Relaxed point defects in Ti6ON2 (P-31m)

Each is one defect in a periodic cell, named by the atoms that it adds and removes. Nearby atoms may have rearranged, and its site needn't be the most stable one. Unless it was free, the lattice is the bulk crystal's, which may come from another functional.

One N vacancy (N15O8Ti48), relaxed in r2SCAN:
71
Lattice="0 0 -9.5247 -5.1715 -8.9572 0 -5.1715 8.9572 0" pbc="T T T"
Ti -6.04 -4.44 -8.283
Ti -8.631 -2.962 -8.32
Ti -3.465 -2.983 -8.34
Ti -6.048 -1.507 -8.324
Ti -0.876 -1.515 -8.32
Ti -8.608 0.013 -8.34
Ti -3.428 -0.005 -8.324
Ti -6.038 1.512 -8.324
Ti -0.892 1.468 -8.283
Ti -8.582 2.972 -8.283
Ti -3.442 2.969 -8.34
Ti -6.007 4.477 -8.32
Ti -4.304 -7.442 -5.971
Ti -6.879 -5.988 -5.971
Ti -4.332 -4.485 -5.971
Ti -6.883 -2.971 -5.967
Ti -1.716 -2.972 -5.968
Ti -4.302 -1.514 -5.97
Ti -6.917 0.004 -5.97
Ti -1.742 0.003 -5.967
Ti -4.295 1.51 -5.97
Ti -6.889 2.968 -5.967
Ti -4.325 4.479 -5.968
Ti -4.302 7.451 -5.968
O -5.171 -8.953 -4.762
N -5.171 -5.971 -4.762
O -7.754 -4.481 -4.762
O -2.589 -4.481 -4.762
N -5.171 -2.989 -4.762
N -7.757 -1.493 -4.762
N -2.586 -1.493 -4.762
O -5.171 0 -4.762
N -7.76 1.494 -4.762
N -2.583 1.494 -4.762
N -5.171 2.985 -4.762
N -5.171 5.971 -4.762
Ti -6.039 -7.442 -3.553
Ti -3.464 -5.988 -3.553
Ti -6.011 -4.485 -3.553
Ti -3.459 -2.971 -3.558
Ti -6.04 -1.514 -3.555
Ti -0.87 -1.507 -3.556
Ti -8.601 0.003 -3.558
Ti -3.426 0.004 -3.555
Ti -6.048 1.51 -3.555
Ti -3.454 2.968 -3.558
Ti -6.018 4.479 -3.556
Ti -3.455 5.985 -3.556
Ti -4.303 -4.44 -1.241
Ti -6.878 -2.983 -1.184
Ti -1.712 -2.962 -1.205
Ti -9.466 -1.515 -1.205
Ti -4.295 -1.507 -1.201
Ti -6.915 -0.005 -1.201
Ti -1.735 0.013 -1.184
Ti -9.451 1.468 -1.241
Ti -4.305 1.512 -1.201
Ti -6.901 2.969 -1.184
Ti -1.761 2.972 -1.241
Ti -4.336 4.477 -1.205
N -5.171 -2.985 0
N -7.758 -1.493 0
N -2.585 -1.493 0
O -5.171 0 0
N -7.757 1.493 0
N -2.586 1.493 0
N -5.171 2.987 0
O -7.751 4.482 0
O -2.592 4.482 0
N -5.171 5.971 0
O -5.171 8.95 0
